Relaxed structures: P42/ncm AuI(001) on I-4 ZnGa2Te4(100)

4 cells of AuI(001) on 1 of ZnGa2Te4(100), with [110] along [010]; the film is strained by −1.2% and −2.3% in the plane and +1.9% along its normal. The learned potential PET-MAD placed the film on the substrate, for up to three pairs of terminations. DFT then relaxed up to 6 Å on each side of the interface, with the rest of the substrate held and the rest of the film rigid, and the same atoms of each slab alone.

The interface (24 Au, 16 Ga, 24 I, 32 Te and 8 Zn atoms), relaxed in r2SCAN+rVV10:
104
Lattice="5.9775 0 0 0 11.8225 0 0 0 60.48" pbc="T T F"
Te 4.536 7.309 7.402
Te 1.435 10.416 7.489
Ga 5.94 8.798 8.908
Zn 3.367 6.391 9.425
Ga 2.614 11.374 9.491
Te 1.415 1.615 10.494
Te 4.578 4.334 10.515
Te 1.5 7.566 10.756
Te 4.485 10.184 10.752
Zn 0.006 0.038 12.138
Ga 3.004 2.971 12.134
Ga 0.007 5.898 12.127
Te 4.397 7.489 13.526
Te 1.596 10.245 13.541
Te 4.569 1.577 13.729
Te 1.393 4.334 13.713
Ga 2.989 0 15.122
Zn 2.989 5.911 15.122
Ga 0 8.867 15.122
Te 1.409 1.577 16.514
Te 4.585 4.334 16.53
Te 1.58 7.489 16.718
Te 4.381 10.245 16.702
Zn 0 0 18.11
Ga 2.989 2.956 18.11
Ga 0 5.911 18.11
Te 4.397 7.489 19.503
Te 1.596 10.245 19.519
Te 4.569 1.577 19.706
Te 1.393 4.334 19.691
Ga 2.989 0 21.099
Zn 2.989 5.911 21.099
Ga 0 8.867 21.099
Te 1.409 1.577 22.492
Te 4.585 4.334 22.508
Te 1.58 7.489 22.695
Te 4.381 10.245 22.679
Zn 0 0 24.088
Ga 2.989 2.956 24.088
Ga 0 5.911 24.088
Te 4.397 7.489 25.48
Te 1.596 10.245 25.496
Te 4.569 1.577 25.684
Te 1.393 4.334 25.668
Zn 2.973 5.961 27.072
Ga 5.97 8.876 27.075
Ga 2.985 11.804 27.083
Te 1.498 1.654 28.428
Te 4.468 4.28 28.442
Te 1.561 7.525 28.734
Te 4.394 10.236 28.69
Ga 0.356 5.44 29.709
Zn 5.625 0.475 29.766
Ga 3.024 2.882 30.273
Te 1.575 4.513 31.699
Te 4.422 1.387 31.772
I 4.445 4.437 34.443
I 1.456 7.402 34.403
I 4.416 10.332 34.409
I 1.434 1.476 34.459
Au 1.442 2.963 36.631
Au 4.43 2.952 36.621
Au 1.442 5.922 36.595
Au 4.429 5.916 36.622
Au 1.443 8.865 36.603
Au 4.438 8.868 36.604
Au 1.447 11.82 36.637
Au 4.435 11.815 36.597
I 4.435 1.46 38.791
I 1.444 4.463 38.794
I 4.435 7.402 38.8
I 1.447 10.323 38.803
I 1.448 1.479 41.585
I 4.436 4.435 41.585
I 1.448 7.391 41.585
I 4.436 10.346 41.585
Au 2.939 1.49 43.76
Au 5.929 1.491 43.755
Au 2.941 4.447 43.755
Au 5.928 4.445 43.76
Au 2.939 7.401 43.76
Au 5.929 7.402 43.755
Au 2.941 10.358 43.755
Au 5.928 10.357 43.76
I 4.436 1.495 45.928
I 1.448 4.451 45.928
I 4.436 7.407 45.928
I 1.448 10.362 45.928
I 1.444 1.488 48.703
I 4.433 4.444 48.703
I 1.444 7.399 48.703
I 4.433 10.355 48.703
Au 1.442 0.007 50.898
Au 4.432 0.013 50.896
Au 1.443 2.969 50.896
Au 4.431 2.963 50.898
Au 1.442 5.919 50.898
Au 4.432 5.924 50.896
Au 1.443 8.88 50.896
Au 4.431 8.874 50.898
I 4.425 1.49 53.097
I 1.436 4.446 53.097
I 4.425 7.401 53.097
I 1.436 10.357 53.097

The strained slab of P42/ncm AuI(001) alone (24 Au and 24 I atoms), relaxed in r2SCAN+rVV10:
48
Lattice="5.9775 0 0 0 11.8225 0 0 0 32" pbc="T T F"
I 1.446 1.471 6.677
I 4.435 4.427 6.676
I 1.446 7.382 6.676
I 4.435 10.338 6.677
Au 1.45 2.947 8.863
Au 4.439 2.95 8.863
Au 1.45 5.906 8.863
Au 4.439 5.903 8.863
Au 1.45 8.859 8.863
Au 4.439 8.862 8.863
Au 1.45 11.817 8.863
Au 4.439 11.814 8.863
I 4.441 1.472 11.043
I 1.452 4.427 11.043
I 4.441 7.383 11.043
I 1.452 10.338 11.043
I 1.454 1.484 13.817
I 4.442 4.44 13.817
I 1.454 7.395 13.817
I 4.442 10.351 13.817
Au 2.945 1.494 15.991
Au 5.935 1.496 15.987
Au 5.934 4.45 15.991
Au 2.947 4.452 15.987
Au 2.945 7.406 15.991
Au 5.935 7.407 15.987
Au 2.947 10.363 15.987
Au 5.934 10.361 15.991
I 4.442 1.5 18.159
I 1.453 4.455 18.159
I 4.442 7.411 18.159
I 1.453 10.367 18.159
I 1.45 1.493 20.935
I 4.439 4.449 20.935
I 1.45 7.404 20.935
I 4.439 10.36 20.935
Au 1.448 0.012 23.13
Au 4.438 0.018 23.127
Au 1.449 2.973 23.127
Au 4.436 2.967 23.13
Au 1.448 5.923 23.13
Au 4.438 5.929 23.127
Au 1.449 8.885 23.127
Au 4.436 8.879 23.13
I 4.431 1.495 25.328
I 1.442 4.45 25.328
I 4.431 7.406 25.328
I 1.442 10.362 25.328
